Relaxed point defects in Sr3MnTiO7 (Cmcm)

Each is one defect in a periodic cell, named by the atoms that it adds and removes. Nearby atoms may have rearranged, and its site needn't be the most stable one. Unless it was free, the lattice is the bulk crystal's, which may come from another functional.

One O vacancy (Mn8O55Sr24Ti8, net moment 2 μB), relaxed in r2SCAN+U:
95
Lattice="-10.8775 0 0 0 0 -10.8787 2.7194 -10.1128 16.3181" pbc="T T T"
Sr -8.149 -1.318 -6.772
Sr -2.719 -1.327 -6.805
O -5.465 -1.158 -6.777
O 0.043 -1.168 -6.758
O -9.491 -3.25 -5.415
O -6.818 -3.229 -5.418
O -4.051 -3.111 -5.422
O -1.38 -3.116 -5.424
Mn -2.718 -3.078 -4.083
Mn -8.154 -3.042 -4.079
Sr -5.461 -1.335 -4.092
Sr 0.032 -1.342 -4.079
O -2.711 -1.172 -4.086
O -8.16 -1.015 -4.074
O -9.49 -3.253 -2.746
O -6.821 -3.25 -2.742
O -4.055 -3.108 -2.74
O -1.378 -3.11 -2.744
Ti -5.443 -3.106 -1.366
Ti 0.005 -3.115 -1.371
Sr -8.166 -1.309 -1.38
Sr -2.716 -1.326 -1.369
O -5.482 -1.16 -1.401
O 0.038 -1.158 -1.412
O -5.407 -5.088 -1.329
Sr -2.718 -5.057 -1.345
O -0.043 -5.074 -1.321
Sr -8.152 -5.054 -1.246
O -9.494 -3.104 0.017
O -6.816 -3.113 0.022
O -4.056 -3.094 0.012
O -1.373 -3.078 0.01
O -2.687 -5.01 1.326
Ti -8.156 -7.013 1.374
Ti -2.708 -7.034 1.352
Sr -5.404 -5.064 1.361
Sr -0.016 -5.065 1.356
O -8.167 -5.015 1.354
Mn -8.154 -3.081 1.362
Mn -2.714 -3.083 1.351
Sr -5.441 -1.353 1.367
Sr 0.009 -1.385 1.36
O -8.153 -1.17 1.37
O -2.716 -1.158 1.357
O -6.831 -6.989 2.73
O -3.997 -7.018 2.653
O -1.3 -7.014 2.719
O -9.496 -3.116 2.701
O -6.82 -3.117 2.698
O -4.049 -3.099 2.691
O -1.374 -3.1 2.699
O 1.341 -6.992 2.751
Sr -8.162 -8.784 4.03
Sr -8.165 -5.054 3.988
O -5.382 -5.063 4.027
Sr -2.722 -5.062 4.045
O 0.021 -8.934 4.106
Sr -2.733 -8.766 4.061
Mn -5.465 -6.998 4.11
Mn -0.004 -7.015 4.082
O -0.031 -5.095 4.056
Ti -5.438 -3.128 4.082
Ti 0.005 -3.117 4.087
O -5.527 -8.925 4.183
O -1.364 -7 5.402
O -4.089 -6.993 5.473
O 1.311 -6.945 5.477
O -6.957 -6.671 5.592
O -8.134 -9.028 6.782
O -2.713 -8.977 6.808
Sr -5.389 -8.8 6.813
Sr -0.073 -8.797 6.797
Ti -8.184 -7.216 6.826
Ti -2.734 -7.016 6.792
Sr -5.347 -5.056 6.809
Sr -0.115 -5.063 6.795
O -2.714 -5.019 6.805
O -4.107 -6.994 8.176
O -1.329 -6.99 8.165
O -6.832 -6.931 8.201
O 1.37 -6.839 8.152
O -5.471 -8.921 9.482
O 0.066 -8.921 9.457
Sr -2.71 -8.776 9.52
Mn -5.44 -7.009 9.52
Mn 0.007 -6.993 9.512
Sr -8.151 -8.784 9.594
O -4.077 -7.013 10.823
O -1.305 -7.021 10.824
O -6.769 -6.988 10.876
O 1.348 -6.98 10.85
O -8.187 -8.963 12.229
O -2.661 -8.984 12.201
Sr 0.002 -8.787 12.224
Sr -5.426 -8.742 12.247
